Relaxed structures: K4InI3Br2

A uniaxial stress strained K4InI3Br2 along [010]. Positive strain is tensile. Indices refer to the conventional cell of the ordered crystal (C2/m). On the tetragonal axes of the simpler crystal in which I and Br aren't told apart, [010] is of the type <001>. The atoms and the rest of the lattice relaxed, so that the only stress is the imposed one.

K4InI3Br2 (C2/m), relaxed in r2SCAN+D4:
{"group": "C2/m", "cell": {"a": 15.359, "b": 6.892, "c": 10.884, "beta": 134.84}, "sites": [["Br", "4i", 0.1982, 0.5, 0.596], ["I", "2b", 0, 0.5, 0], ["I", "4i", 0.1046, 0, 0.7987], ["In", "2a", 0, 0, 0], ["K", "4i", 0.0955, 0.5, 0.78], ["K", "4i", 0.2037, 0, 0.5906]]}

K4InI3Br2 (C2/m), +1% uniaxial strain along [010], relaxed in r2SCAN:
{"group": "C2/m", "cell": {"a": 15.375, "b": 6.973, "c": 10.886, "beta": 134.82}, "sites": [["Br", "4i", 0.2006, 0.5, 0.5995], ["I", "2b", 0, 0.5, 0], ["I", "4i", 0.1034, 0, 0.8], ["In", "2a", 0, 0, 0], ["K", "4i", 0.095, 0.5, 0.7798], ["K", "4i", 0.2041, 0, 0.5916]]}

K4InI3Br2 (C2/m), +1% uniaxial strain along [010], relaxed in PBEsol:
{"group": "C2/m", "cell": {"a": 15.17, "b": 6.877, "c": 10.743, "beta": 134.86}, "sites": [["Br", "4i", 0.2034, 0.5, 0.6037], ["I", "2b", 0, 0.5, 0], ["I", "4i", 0.1031, 0, 0.8015], ["In", "2a", 0, 0, 0], ["K", "4i", 0.0942, 0.5, 0.7793], ["K", "4i", 0.2042, 0, 0.5921]]}

K4InI3Br2 (C2/m), +2% uniaxial strain along [010], relaxed in r2SCAN:
{"group": "C2/m", "cell": {"a": 15.36, "b": 7.042, "c": 10.874, "beta": 134.83}, "sites": [["Br", "4i", 0.2007, 0.5, 0.5998], ["I", "2b", 0, 0.5, 0], ["I", "4i", 0.1033, 0, 0.7999], ["In", "2a", 0, 0, 0], ["K", "4i", 0.095, 0.5, 0.7799], ["K", "4i", 0.2041, 0, 0.5916]]}

K4InI3Br2 (C2/m), +2% uniaxial strain along [010], relaxed in PBEsol:
{"group": "C2/m", "cell": {"a": 15.155, "b": 6.945, "c": 10.732, "beta": 134.86}, "sites": [["Br", "4i", 0.2035, 0.5, 0.6039], ["I", "2b", 0, 0.5, 0], ["I", "4i", 0.1031, 0, 0.8013], ["In", "2a", 0, 0, 0], ["K", "4i", 0.0942, 0.5, 0.7794], ["K", "4i", 0.2042, 0, 0.592]]}

K4InI3Br2 (C2/m), +3% uniaxial strain along [010], relaxed in r2SCAN:
{"group": "C2/m", "cell": {"a": 15.346, "b": 7.111, "c": 10.863, "beta": 134.83}, "sites": [["Br", "4i", 0.2008, 0.5, 0.6001], ["I", "2b", 0, 0.5, 0], ["I", "4i", 0.1033, 0, 0.7999], ["In", "2a", 0, 0, 0], ["K", "4i", 0.0949, 0.5, 0.78], ["K", "4i", 0.2042, 0, 0.5915]]}

K4InI3Br2 (C2/m), +3% uniaxial strain along [010], relaxed in PBEsol:
{"group": "C2/m", "cell": {"a": 15.14, "b": 7.013, "c": 10.72, "beta": 134.86}, "sites": [["Br", "4i", 0.2036, 0.5, 0.6041], ["I", "2b", 0, 0.5, 0], ["I", "4i", 0.103, 0, 0.8013], ["In", "2a", 0, 0, 0], ["K", "4i", 0.0941, 0.5, 0.7796], ["K", "4i", 0.2042, 0, 0.592]]}

K4InI3Br2 (C2/m), +3% uniaxial strain along [010], relaxed in r2SCAN+D4:
{"group": "C2/m", "cell": {"a": 15.286, "b": 7.099, "c": 10.823, "beta": 134.85}, "sites": [["Br", "4i", 0.1997, 0.5, 0.5986], ["I", "2b", 0, 0.5, 0], ["I", "4i", 0.104, 0, 0.7993], ["In", "2a", 0, 0, 0], ["K", "4i", 0.0951, 0.5, 0.7802], ["K", "4i", 0.204, 0, 0.5911]]}

K4InI3Br2 (C2/m), +3% uniaxial strain along [010], other dimensions held, relaxed in r2SCAN:
{"group": "C2/m", "cell": {"a": 15.391, "b": 7.111, "c": 10.898, "beta": 134.82}, "sites": [["Br", "4i", 0.2007, 0.5, 0.5999], ["I", "2b", 0, 0.5, 0], ["I", "4i", 0.1031, 0, 0.7998], ["In", "2a", 0, 0, 0], ["K", "4i", 0.0951, 0.5, 0.7801], ["K", "4i", 0.2043, 0, 0.5917]]}

K4InI3Br2 (C2/m), +3% uniaxial strain along [010], other dimensions held, relaxed in PBEsol:
{"group": "C2/m", "cell": {"a": 15.186, "b": 7.013, "c": 10.755, "beta": 134.85}, "sites": [["Br", "4i", 0.2035, 0.5, 0.6039], ["I", "2b", 0, 0.5, 0], ["I", "4i", 0.1028, 0, 0.8012], ["In", "2a", 0, 0, 0], ["K", "4i", 0.0943, 0.5, 0.7796], ["K", "4i", 0.2043, 0, 0.5922]]}
